Relaxed crystal structures

CsTa3Te3 (P63/m), relaxed in r2SCAN+rVV10:
{"group": "P6_3/m", "cell": {"a": 10.212, "c": 4.724}, "sites": [["Cs", "2d", "2/3", "1/3", 0.25], ["Ta", "6h", 0.1722, 0.0256, 0.25], ["Te", "6h", 0.2994, 0.3514, 0.25]]}

Ta3Te4 (P63/m), relaxed in r2SCAN+rVV10:
{"group": "P6_3/m", "cell": {"a": 10.728, "c": 3.607}, "sites": [["Ta", "6h", 0.4882, 0.098, 0.25], ["Te", "2c", "1/3", "2/3", 0.25], ["Te", "6h", 0.3359, 0.2683, 0.25]]}

TaNb2Te4 (P21/m), relaxed in r2SCAN+rVV10:
{"group": "P2_1/m", "cell": {"a": 10.722, "b": 3.632, "c": 10.748, "beta": 119.92}, "sites": [["Ta", "2e", 0.1003, 0.25, 0.4902], ["Nb", "2e", 0.3873, 0.25, 0.8994], ["Nb", "2e", 0.5122, 0.25, 0.612], ["Te", "2e", 0.6669, 0.25, 0.3334], ["Te", "2e", 0.2704, 0.25, 0.3382], ["Te", "2e", 0.0636, 0.25, 0.7289], ["Te", "2e", 0.6629, 0.25, 0.9342]]}

NiTaTe5 (Cmcm), relaxed in r2SCAN+rVV10:
{"group": "Cmcm", "cell": {"a": 3.682, "b": 13.44, "c": 15.105}, "sites": [["Ta", "4c", 0, 0.5116, 0.25], ["Ni", "4a", 0, 0, 0], ["Te", "4c", 0, 0.1702, 0.25], ["Te", "8f", 0, 0.9007, 0.1446], ["Te", "8f", 0, 0.6042, 0.0741]]}

Ta3Te3Se (P63/m), no spin, relaxed in r2SCAN+rVV10:
{"group": "P6_3/m", "cell": {"a": 10.518, "c": 3.504}, "sites": [["Ta", "6h", 0.4955, 0.1064, 0.25], ["Se", "2c", "1/3", "2/3", 0.25], ["Te", "6h", 0.3298, 0.267, 0.25]]}

Ta3Nb3Te8 (P-6), relaxed in r2SCAN+rVV10:
{"group": "P-6", "cell": {"a": 10.735, "c": 3.625}, "sites": [["Ta", "3j", 0.4885, 0.0997, 0], ["Nb", "3k", 0.5112, 0.8999, 0.5], ["Te", "1c", "1/3", "2/3", 0], ["Te", "1f", "2/3", "1/3", 0.5], ["Te", "3j", 0.3384, 0.2701, 0], ["Te", "3k", 0.6649, 0.7295, 0.5]]}

BaTa3Te3 (P63/m), relaxed in PBE:
{"group": "P6_3/m", "cell": {"a": 9.763, "c": 4.782}, "sites": [["Ba", "2d", "2/3", "1/3", 0.25], ["Ta", "6h", 0.1798, 0.0355, 0.25], ["Te", "6h", 0.3073, 0.3814, 0.25]]}

NiTa2Te5 (Cmcm), relaxed in r2SCAN+rVV10:
{"group": "Cmcm", "cell": {"a": 3.645, "b": 14.147, "c": 16.678}, "sites": [["Ta", "8f", 0, 0.2224, 0.1145], ["Ni", "4c", 0, 0.7069, 0.25], ["Te", "8f", 0, 0.5815, 0.1436], ["Te", "8f", 0, 0.1469, 0.9535], ["Te", "4c", 0, 0.3308, 0.25]]}

TaTe4 (P4/mcc), relaxed in r2SCAN+rVV10:
{"group": "P4/mcc", "cell": {"a": 6.55, "c": 6.859}, "sites": [["Ta", "2a", 0, 0, 0.25], ["Te", "8m", 0.142, 0.3243, 0]]}
